Relaxed crystal structures

K2NaNbO2(O2)2 (P21), relaxed in r2SCAN:
{"group": "P2_1", "cell": {"a": 6.469, "b": 6.119, "c": 8.066, "beta": 103.06}, "sites": [["Nb", "2a", 0.263, 0.25, 0.2126], ["Na", "2a", 0.3074, 0.241, 0.6964], ["K", "2a", 0.6981, 0.2457, 0.0243], ["K", "2a", 0.7498, 0.2412, 0.5289], ["O", "2a", 0.4476, 0.4698, 0.273], ["O", "2a", 0.4403, 0.0064, 0.2671], ["O", "2a", 0.1318, 0.1846, 0.4175], ["O", "2a", 0.0065, 0.3537, 0.3051], ["O", "2a", 0.2565, 0.1972, -0.0375], ["O", "2a", 0.0872, 0.3545, -0.0212]]}

K2NaNbO4 (P21/m), relaxed in r2SCAN:
{"group": "P2_1/m", "cell": {"a": 6.513, "b": 6.258, "c": 7.038, "beta": 105.64}, "sites": [["Nb", "2e", 0.2781, 0.25, 0.1983], ["Na", "2e", 0.2992, 0.25, 0.6972], ["K", "2e", 0.7419, 0.25, 0.0608], ["K", "2e", 0.7817, 0.25, 0.5689], ["O", "4f", 0.4568, 0.4849, 0.2444], ["O", "2e", 0.1047, 0.25, 0.3705], ["O", "2e", 0.1166, 0.25, -0.0632]]}

Na2LiNbO4 (Pc), relaxed in r2SCAN:
{"group": "Pn", "cell": {"a": 7.218, "b": 5.866, "c": 5.281, "beta": 89.93}, "sites": [["Nb", "2a", 0.125, 0.8248, 0], ["Li", "2a", 0.3723, 0.3209, -0.0048], ["Na", "2a", 0.123, 0.1886, 0.4794], ["Na", "2a", 0.3796, 0.6636, 0.4789], ["O", "2a", 0.1022, 0.8094, 0.3485], ["O", "2a", 0.4122, 0.2978, 0.3614], ["O", "2a", 0.1479, 0.1313, 0.9151], ["O", "2a", 0.3342, 0.6558, 0.9138]]}

Na3NbO4 (P21), relaxed in r2SCAN:
{"group": "P2_1", "cell": {"a": 5.796, "b": 5.93, "c": 6.814, "beta": 97.1}, "sites": [["Nb", "2a", 0.231, 0.25, 0.2169], ["Na", "2a", 0.2199, 0.3431, 0.6902], ["Na", "2a", 0.7046, 0.2125, -0.0307], ["Na", "2a", 0.7208, 0.3086, 0.5005], ["O", "2a", 0.3978, 0.4935, 0.3332], ["O", "2a", 0.4559, 0.0387, 0.1732], ["O", "2a", 0.0496, 0.1399, 0.4041], ["O", "2a", 0.0686, 0.3655, -0.0112]]}

Na2LiNbO4 (C2221), relaxed in r2SCAN:
{"group": "C222_1", "cell": {"a": 7.964, "b": 7.865, "c": 7.307}, "sites": [["Nb", "4a", 0.1792, 0, 0], ["Li", "4b", 0, 0.6847, 0.25], ["Na", "4a", 0.7862, 0, 0], ["Na", "4b", 0, 0.3159, 0.25], ["O", "8c", 0.3078, 0.9735, 0.7906], ["O", "8c", 0.0361, 0.8154, 0.0237]]}

Na2LiNbO4 (P21), relaxed in r2SCAN:
{"group": "P2_1", "cell": {"a": 5.278, "b": 7.299, "c": 5.894, "beta": 89.3}, "sites": [["Nb", "2a", 0.1847, 0, 0.177], ["Li", "2a", 0.6896, 0.2523, 0.3177], ["Na", "2a", 0.7272, 0.0037, 0.8141], ["Na", "2a", 0.288, 0.2461, 0.6703], ["O", "2a", 0.2671, 0.7915, 0.3427], ["O", "2a", 0.3221, 0.2105, 0.2967], ["O", "2a", 0.8357, 0.0236, 0.1923], ["O", "2a", 0.2665, 0.9782, 0.8703]]}
